Relaxed crystal structures

Zr9O2N4 (P-3c1), relaxed in r2SCAN:
{"group": "P-3c1", "cell": {"a": 5.649, "c": 15.674}, "sites": [["Zr", "6f", 0.3325, 0, 0.25], ["Zr", "12g", 0.0076, 0.344, 0.5828], ["O", "4c", 0, 0, 0.1633], ["N", "4d", "1/3", "2/3", 0.1722], ["N", "4d", "1/3", "2/3", 0.4954]]}

Ti9O2N4 (P-3c1), relaxed in r2SCAN:
{"group": "P-3c1", "cell": {"a": 5.17, "c": 14.412}, "sites": [["Ti", "6f", 0.3314, 0, 0.25], ["Ti", "12g", 0.0089, 0.3448, 0.5825], ["O", "4c", 0, 0, 0.1615], ["N", "4d", "1/3", "2/3", 0.1736], ["N", "4d", "1/3", "2/3", 0.4935]]}

LaRu2AsN (Cmcm), relaxed in r2SCAN:
{"group": "Cmcm", "cell": {"a": 3.919, "b": 11.339, "c": 7.279}, "sites": [["La", "4c", 0, 0.4546, 0.25], ["Ru", "8f", 0, 0.163, 0.052], ["As", "4c", 0, 0.7295, 0.25], ["N", "4a", 0, 0, 0]]}

LaRu2GeN (Cmcm), relaxed in r2SCAN:
{"group": "Cmcm", "cell": {"a": 3.956, "b": 11.319, "c": 7.273}, "sites": [["La", "4c", 0, 0.4503, 0.25], ["Ru", "8f", 0, 0.1617, 0.0551], ["Ge", "4c", 0, 0.7286, 0.25], ["N", "4a", 0, 0, 0]]}

Hf2ZrN2 (R-3m), relaxed in r2SCAN:
{"group": "R-3m", "cell": {"a": 3.23, "c": 23.367}, "sites": [["Hf", "6c", 0, 0, 0.221], ["Zr", "3a", 0, 0, 0], ["N", "6c", 0, 0, 0.3903]]}

Ti4GaN2 (P63/mmc), relaxed in r2SCAN:
{"group": "P6_3/mmc", "cell": {"a": 3.001, "c": 22.77}, "sites": [["Ti", "4f", "1/3", "2/3", 0.0535], ["Ti", "4f", "1/3", "2/3", 0.6551], ["Ga", "2c", "1/3", "2/3", 0.25], ["N", "4e", 0, 0, 0.1047]]}

Hf2ZrN2 (P-3c1), relaxed in r2SCAN:
{"group": "P-3c1", "cell": {"a": 5.595, "c": 15.535}, "sites": [["Zr", "6f", 0.3261, 0, 0.25], ["Hf", "12g", 0.0076, 0.3403, 0.5827], ["N", "4c", 0, 0, 0.1598], ["N", "4d", "1/3", "2/3", 0.1693], ["N", "4d", "1/3", "2/3", 0.4951]]}
